Relaxed structures from a DFT study of gaseous Ta(O)Me; name: methyloxotantalum

They can include metastable forms and fragments. An ion may have rearranged or come apart. Learned potentials proposed many of the starting structures.

The neutral form of Ta(O)Me (1 C, 3 H, 1 O and 1 Ta atoms, singlet), relaxed in ωB97X-D3(BJ):
6
pbc="F F F"
Ta -1.308 -0.771 0.246
O -2.144 0.434 1.098
C 0.601 0.012 -0.25
H 0.673 0.005 -1.349
H 1.352 -0.693 0.139
H 0.826 1.012 0.116

The cation of Ta(O)Me (1 C, 3 H, 1 O and 1 Ta atoms, charge +1, doublet), relaxed in ωB97X-D3(BJ):
6
pbc="F F F"
Ta -1.377 -0.606 0.373
O -1.893 0.908 0.841
C 0.563 -0.153 -0.224
H 0.513 0.579 -1.041
H 1.096 -1.052 -0.555
H 1.098 0.323 0.606

The anion of Ta(O)Me (1 C, 3 H, 1 O and 1 Ta atoms, charge -1, doublet), relaxed in ωB97X-D3(BJ):
6
pbc="F F F"
Ta -1.299 -0.797 0.288
O -2.369 0.267 1.142
C 0.646 0.052 -0.267
H 0.751 -0.027 -1.364
H 1.432 -0.584 0.179
H 0.839 1.089 0.022
